Relaxed structures from a DFT study of the aqueous cleavage of the Ge-O bond of Ge(OH)3-OSiH3 (a cluster model of SiGe's oxide) by HF2⁻; 3 further explicit waters

They can include metastable forms and fragments. Learned potentials proposed many of the starting structures.

The reactants' complex (2 F, 1 Ge, 13 H, 7 O and 1 Si atoms, charge -1, singlet), relaxed in B3LYP-D4 in a continuum of water:
24
pbc="F F F"
O -1.933 0.957 -0.386
Ge -1.118 0.006 0.863
O 0.118 0.93 1.732
O -0.546 -1.571 0.292
O -2.348 -0.366 2.075
Si -3.03 -1.714 2.735
F 1.091 -1.527 -1.763
F 0.443 -0.134 -3.491
O 1.908 1.933 -0.054
O -0.088 2.1 -1.976
O 3.21 -0.332 -0.714
H -1.278 1.405 -0.995
H 0.788 1.335 1.121
H 0.065 -1.524 -0.492
H -3.708 -2.526 1.694
H -4.024 -1.255 3.733
H -2.003 -2.55 3.405
H 0.734 -0.782 -2.715
H 2.516 2.651 0.179
H 2.474 1.145 -0.276
H 0.673 2.121 -1.35
H 0.123 1.371 -2.597
H 3.484 -0.829 0.072
H 2.449 -0.843 -1.09

The products' complex (2 F, 1 Ge, 13 H, 7 O and 1 Si atoms, charge -1, singlet), relaxed in B3LYP-D4 in a continuum of water:
24
pbc="F F F"
O 0.878 -3.754 0.582
Ge 0.314 -2.061 0.382
O 0.403 -0.912 1.772
O -0.283 -1.504 -1.228
O -1.163 2.192 -0.392
Si -2.594 1.449 -0.022
F 2.026 -1.519 -0.119
F -1.392 -2.586 0.877
O 0.928 1.806 1.486
O 0.429 0.996 -2.132
O 2.723 1.102 -0.531
H 1.824 -3.811 0.373
H 1.302 1.124 -1.69
H -1.241 -1.645 -1.29
H -2.42 0.463 1.074
H -3.538 2.501 0.427
H -3.143 0.751 -1.212
H 2.193 1.478 0.21
H 0.186 2.077 0.905
H 2.617 0.136 -0.402
H 0.19 0.068 -1.895
H -0.423 -0.963 2.281
H 0.759 0.847 1.636
H -0.575 1.768 -1.091

An intermediate (2 F, 1 Ge, 13 H, 7 O and 1 Si atoms, charge -1, singlet), relaxed in B3LYP-D4 in a continuum of water:
24
pbc="F F F"
O -2.783 0.01 -0.965
Ge -1.113 0.3 -0.357
O -0.801 0.83 1.333
O 0.278 0.179 -1.519
O -0.909 -1.48 0.143
Si -1.667 -2.838 -0.381
F 2.816 2.024 0.885
F -1.288 2.143 -0.871
O 0.864 3.723 -0.176
O 2.543 -0.146 -0.068
O 1.334 -1.849 1.645
H -3.149 0.829 -1.333
H 1.767 -0.055 -0.682
H 0.378 1.02 -1.995
H -3.047 -2.951 0.158
H -0.881 -4.002 0.103
H -1.735 -2.896 -1.864
H 1.192 -1.461 2.522
H 1.523 3.103 0.195
H 0.473 -1.73 1.17
H 2.701 1.062 0.481
H -0.81 1.799 1.383
H 0.106 3.161 -0.435
H 2.21 -0.775 0.629

An intermediate (2 F, 1 Ge, 13 H, 7 O and 1 Si atoms, charge -1, singlet), relaxed in B3LYP-D4 in a continuum of water:
24
pbc="F F F"
O -1.382 -1.668 1.033
Ge 0.213 -1.895 0.282
O 0.482 -1.347 -1.402
O 1.563 -2.46 1.321
O 0.791 -0.004 0.912
Si 1.062 0.513 2.479
F 1.691 1.065 -1.009
F -0.192 -3.595 -0.277
O -1.753 0.376 -2.118
O -0.035 2.53 -2.346
O -2.464 0.784 0.496
H -1.718 -0.741 0.94
H 0.994 -0.508 -1.444
H 1.615 -3.429 1.289
H 0.222 -0.304 3.377
H 0.677 1.942 2.564
H 2.492 0.366 2.834
H 1.218 0.559 0.086
H -1.197 1.17 -2.301
H -1.096 -0.334 -1.968
H 0.326 2.702 -3.229
H 0.677 2.033 -1.865
H -1.946 1.539 0.814
H -2.241 0.708 -0.468
